Relaxed structures: Im-3m K(110) on Fd-3m YRh2(110)

6 cells of K(110) on 3 of YRh2(110), with [1-11] along [1-1-2]; the film is strained by −0.3% and −0.3% in the plane and −0.1% along its normal. The learned potential PET-MAD placed the film on the substrate, for up to three pairs of terminations. DFT then relaxed up to 6 Å on each side of the interface, with the rest of the substrate held and the rest of the film rigid, and the same atoms of each slab alone.

The interface (K24Rh60Y30), relaxed in r2SCAN+rVV10:
114
Lattice="5.2905 7.4819 0 -10.581 7.4819 0 0 0 38.4" pbc="T T F"
Y 0.007 2.005 6.647
Y -7.928 7.344 6.648
Y -2.638 7.344 6.648
Y 2.653 7.344 6.648
Y -5.284 9.487 6.647
Y 0.007 9.487 6.647
Rh -3.964 4.676 6.725
Rh -1.317 4.67 6.725
Rh 1.326 4.677 6.725
Rh -6.608 12.152 6.725
Rh -3.964 12.158 6.725
Rh -1.317 12.152 6.725
Rh -2.643 2.751 7.761
Rh -5.29 6.596 7.761
Rh 0.001 6.596 7.761
Rh -7.934 10.233 7.761
Rh -2.643 10.233 7.761
Rh -5.29 14.078 7.761
Rh -1.319 0.936 9.136
Rh -9.255 8.413 9.138
Rh -6.609 8.418 9.136
Rh -3.964 8.413 9.138
Rh -1.319 8.418 9.136
Rh 1.326 8.413 9.138
Y -5.287 3.762 9.241
Y 0.003 3.762 9.241
Y -2.642 5.59 9.243
Y 2.648 5.59 9.243
Y -5.287 11.244 9.241
Y -2.642 13.072 9.243
Rh -2.645 2.803 10.431
Rh -5.29 6.547 10.432
Rh 0 6.547 10.432
Rh -7.935 10.285 10.431
Rh -2.645 10.285 10.431
Rh -5.29 14.029 10.432
Y 0 1.871 11.803
Rh -6.613 4.676 11.803
Rh -3.968 4.676 11.803
Rh -1.323 4.676 11.803
Rh 1.323 4.676 11.803
Y -7.936 7.482 11.803
Y -2.645 7.482 11.803
Y 2.645 7.482 11.803
Y -5.29 9.352 11.803
Y 0 9.352 11.803
Rh -6.613 12.158 11.803
Rh -3.968 12.158 11.803
Rh -2.645 2.806 13.126
Rh -5.29 6.547 13.126
Rh 0 6.547 13.126
Rh -7.936 10.288 13.126
Rh -2.645 10.288 13.126
Rh -5.29 14.029 13.126
Rh -1.324 0.938 14.477
Y -5.292 3.754 14.473
Y 0.002 3.75 14.478
Y -7.94 5.633 14.506
Y -2.647 5.629 14.502
Y 2.643 5.631 14.507
Rh -9.26 8.421 14.455
Rh -6.615 8.419 14.48
Rh -3.97 8.419 14.455
Rh -1.326 8.418 14.473
Rh 1.322 8.421 14.453
Y -5.292 11.23 14.479
Rh -2.642 2.843 15.708
Rh -5.296 6.516 15.718
Rh -0.003 6.519 15.717
Rh -7.935 10.325 15.712
Rh -2.647 10.324 15.706
Rh -5.294 14.002 15.719
Rh -3.971 4.666 17.082
Rh -1.321 4.671 17.087
Rh 1.319 4.674 17.086
Rh -1.322 12.146 17.088
Rh -6.612 12.154 17.091
Rh -3.972 12.151 17.077
Y 0.003 1.965 17.177
Y -2.654 7.416 17.24
Y 0 9.434 17.151
Y -5.291 9.45 17.189
Y -7.939 7.415 17.26
Y 2.644 7.417 17.255
Rh -2.65 2.549 18.269
Rh -5.292 6.729 18.27
Rh 0.005 6.751 18.27
Rh -7.943 10.035 18.274
Rh -2.653 10.014 18.266
Rh -5.289 14.225 18.274
K -2.6 5.282 20.193
K 2.644 5.259 20.227
K -2.759 12.661 20.198
K 0.005 1.663 20.731
K -5.377 8.973 20.742
K 0.01 9.288 20.673
K -5.312 5.462 24.26
K 1.916 8.043 24.34
K -4.435 14.026 24.323
K -0.871 4.424 24.382
K -2.665 9.22 24.355
K -7.23 10.422 24.436
K -0.011 1.75 28.038
K 2.634 5.491 28.038
K -1.774 6.738 28.038
K -6.183 7.985 28.038
K 0.871 10.479 28.038
K -3.538 11.726 28.038
K -0.891 4.243 31.777
K -5.3 5.49 31.777
K 1.754 7.984 31.777
K -2.655 9.231 31.777
K -7.063 10.478 31.777
K -4.418 14.219 31.777

The strained slab of Im-3m K(110) alone (K24), relaxed in r2SCAN+rVV10:
24
Lattice="5.2905 7.4819 0 -10.581 7.4819 0 0 0 25.6" pbc="T T F"
K -0.295 1.661 7.218
K 2.355 5.397 7.218
K -2.052 6.634 7.223
K -6.46 7.893 7.224
K 0.587 10.379 7.227
K -3.816 11.632 7.209
K 1.781 8.006 10.949
K -2.63 9.261 10.947
K -4.398 14.242 10.948
K -0.867 4.267 10.954
K -5.278 5.519 10.951
K -7.044 10.502 10.958
K -0.004 1.777 14.652
K 2.642 5.518 14.652
K -1.767 6.765 14.652
K -6.176 8.012 14.652
K 0.878 10.506 14.652
K -3.531 11.753 14.652
K -0.884 4.269 18.391
K -5.293 5.516 18.391
K 1.761 8.01 18.391
K -2.648 9.257 18.391
K -7.056 10.504 18.391
K -4.411 14.245 18.391

The interface (K24Rh60Y30), relaxed in r2SCAN+rVV10:
114
Lattice="5.2905 7.4819 0 -10.581 7.4819 0 0 0 40.32" pbc="T T F"
Rh -2.637 3.053 7.242
Rh -7.927 10.534 7.242
Rh -2.637 10.535 7.242
Y 0.005 3.522 8.194
Y -5.286 11.004 8.194
Y 0.005 11.004 8.194
Y -7.933 5.655 8.342
Y -2.643 5.655 8.342
Y 2.648 5.655 8.342
Rh -9.254 8.404 8.496
Rh -6.611 8.406 8.495
Rh -3.963 8.404 8.496
Rh -1.321 8.407 8.495
Rh 1.327 8.404 8.496
Rh 3.97 8.407 8.495
Rh -5.289 6.462 9.529
Rh 0.001 6.462 9.529
Rh -5.289 13.944 9.529
Rh -2.642 2.768 9.751
Rh -7.933 10.249 9.751
Rh -2.642 10.249 9.751
Rh -3.979 4.656 10.937
Rh -1.313 4.658 10.936
Rh 1.312 4.656 10.937
Rh -6.604 12.14 10.936
Rh -3.979 12.138 10.937
Rh -1.313 12.14 10.936
Y 0 1.873 10.998
Y -7.937 7.465 11.003
Y -2.646 7.465 11.003
Y 2.644 7.465 11.003
Y -5.291 9.355 10.998
Y 0 9.355 10.998
Rh -5.291 6.548 12.235
Rh 0 6.549 12.235
Rh -5.291 14.03 12.235
Rh -2.645 2.828 12.338
Rh -7.936 10.31 12.338
Rh -2.645 10.31 12.338
Rh -1.323 0.935 13.618
Y -5.29 3.741 13.618
Y 0 3.741 13.618
Y -7.936 5.611 13.618
Y -2.645 5.611 13.618
Y 2.645 5.611 13.618
Rh -9.258 8.417 13.618
Rh -6.613 8.417 13.618
Rh -3.968 8.417 13.618
Rh -1.323 8.417 13.618
Rh 1.323 8.417 13.618
Y -5.29 11.223 13.618
Rh -2.642 2.794 14.936
Rh -0.001 6.531 14.945
Rh -7.929 10.271 14.932
Rh -2.633 10.276 14.932
Rh -5.298 14.021 14.938
Rh -5.291 6.541 14.957
Y 0.002 1.848 16.209
Y -7.922 7.468 16.234
Y -2.641 7.466 16.242
Y -5.277 9.326 16.234
Y 0.005 9.352 16.233
Rh 1.324 4.649 16.285
Rh -3.968 4.665 16.292
Rh -1.313 4.656 16.275
Y 2.64 7.46 16.252
Rh -6.612 12.148 16.253
Rh -1.31 12.145 16.285
Rh -3.969 12.152 16.253
Rh -2.649 2.748 17.499
Rh -7.894 10.237 17.487
Rh -2.664 10.248 17.487
Rh 0.015 6.532 17.624
Rh -5.298 14 17.618
Rh -5.272 6.537 17.665
Rh -9.25 8.434 18.732
Rh -1.337 8.438 18.748
Y -7.909 5.648 18.812
Y -2.587 5.665 18.844
Rh 1.319 8.44 18.83
Rh 3.967 8.411 18.787
Rh -3.967 8.465 18.85
Y -0.011 3.515 18.941
Y 2.606 5.655 18.881
Rh -6.612 8.443 18.856
Y -5.295 11.122 18.887
Y 0.014 11.029 19.004
Rh -2.651 3.213 20.046
Rh -8 10.604 20.036
Rh -2.692 10.676 20.032
K -4.973 6.347 21.619
K -9.106 7.664 21.738
K 2.92 8.08 21.894
K -1.067 8.585 21.857
K -5.531 10.28 22.235
K 0.154 4.445 22.396
K -2.365 11.813 24.876
K -3.24 3.331 25.221
K 3.764 5.527 25.608
K 1.182 1.752 25.842
K -4.954 7.992 25.928
K -0.51 6.989 25.959
K 0.301 4.338 29.339
K -4.108 5.585 29.339
K -8.517 6.832 29.339
K 2.946 8.079 29.339
K -1.463 9.326 29.339
K -5.872 10.573 29.339
K 1.184 1.842 33.078
K -3.225 3.089 33.078
K 3.829 5.583 33.078
K -0.58 6.83 33.078
K -4.989 8.077 33.078
K -2.343 11.818 33.078

The interface (K24Rh60Y30), relaxed in r2SCAN+rVV10:
114
Lattice="5.2905 7.4819 0 -10.581 7.4819 0 0 0 40.32" pbc="T T F"
Rh -2.642 2.995 7.355
Rh -5.293 6.368 7.353
Rh -0.002 6.368 7.353
Rh -7.933 10.477 7.355
Rh -2.642 10.477 7.355
Rh -5.293 13.85 7.353
Y 0.002 3.614 8.273
Y -7.936 5.736 8.274
Y -2.645 5.736 8.274
Y 2.645 5.736 8.274
Y -5.288 11.096 8.273
Y 0.002 11.096 8.273
Rh -9.258 8.417 8.566
Rh -6.617 8.415 8.566
Rh -3.968 8.417 8.566
Rh -1.326 8.415 8.566
Rh 1.323 8.417 8.566
Rh 3.964 8.415 8.566
Rh -2.645 2.835 9.857
Rh -5.287 6.514 9.855
Rh 0.003 6.514 9.855
Rh -7.936 10.317 9.857
Rh -2.645 10.317 9.857
Rh -5.287 13.996 9.855
Y -0.001 1.883 11.106
Rh -6.614 4.677 11.123
Rh -3.97 4.674 11.124
Rh -1.323 4.677 11.123
Rh 1.321 4.674 11.124
Y -7.936 7.467 11.105
Y -2.645 7.467 11.105
Y 2.645 7.467 11.105
Y -5.292 9.365 11.106
Y -0.001 9.365 11.106
Rh -6.614 12.159 11.123
Rh -3.97 12.156 11.124
Rh -2.645 2.806 12.48
Rh -5.29 6.547 12.48
Rh 0 6.547 12.48
Rh -7.936 10.288 12.48
Rh -2.645 10.288 12.48
Rh -5.29 14.029 12.48
Rh -1.323 0.935 13.803
Y -5.29 3.741 13.803
Y 0 3.741 13.803
Y -7.936 5.611 13.803
Y -2.645 5.611 13.803
Y 2.645 5.611 13.803
Rh -9.258 8.417 13.803
Rh -6.613 8.417 13.803
Rh -3.968 8.417 13.803
Rh -1.323 8.417 13.803
Rh 1.323 8.417 13.803
Y -5.29 11.223 13.803
Rh -2.636 2.798 15.159
Rh -5.298 6.554 15.159
Rh -0.006 6.553 15.157
Rh -7.927 10.279 15.159
Rh -2.639 10.28 15.157
Rh -5.299 14.037 15.159
Y 0.001 1.851 16.36
Y -7.936 7.501 16.361
Y -2.646 7.502 16.358
Y 2.646 7.502 16.36
Y -5.291 9.332 16.36
Y 0.001 9.332 16.357
Rh -3.967 4.676 16.474
Rh -1.321 4.677 16.473
Rh 1.325 4.675 16.475
Rh -6.612 12.158 16.476
Rh -3.968 12.16 16.474
Rh -1.323 12.156 16.472
Rh -2.642 2.827 17.816
Rh -5.292 6.524 17.816
Rh 0.007 6.527 17.814
Rh -7.935 10.304 17.816
Rh -2.651 10.307 17.814
Rh -5.288 14.012 17.816
Y 0.009 3.589 18.947
Y -7.939 5.759 18.946
Y -2.639 5.763 18.943
Y 2.652 5.766 18.949
Rh -9.254 8.414 18.947
Rh -3.966 8.411 18.938
Rh -1.319 8.419 18.939
Rh 1.329 8.418 18.938
Y -5.293 11.067 18.949
Y 0 11.068 18.944
Rh -1.317 0.94 18.952
Rh -6.611 8.415 18.952
K -2.627 2.53 21.709
K -5.301 6.818 21.707
K 0.021 6.903 21.689
K -2.661 9.927 21.689
K -7.933 9.981 21.738
K -5.284 14.334 21.736
K 1.895 5.426 25.421
K -4.524 11.414 25.418
K -2.613 6.503 25.494
K -0.018 10.338 25.489
K -0.773 1.729 25.682
K -7.149 7.631 25.682
K -1.757 4.057 29.236
K -6.165 5.304 29.236
K 0.889 7.798 29.236
K -3.52 9.045 29.236
K -7.929 10.292 29.236
K -5.284 14.033 29.236
K -0.874 1.562 32.975
K 1.772 5.303 32.975
K -2.637 6.55 32.975
K -7.046 7.797 32.975
K 0.008 10.291 32.975
K -4.401 11.538 32.975
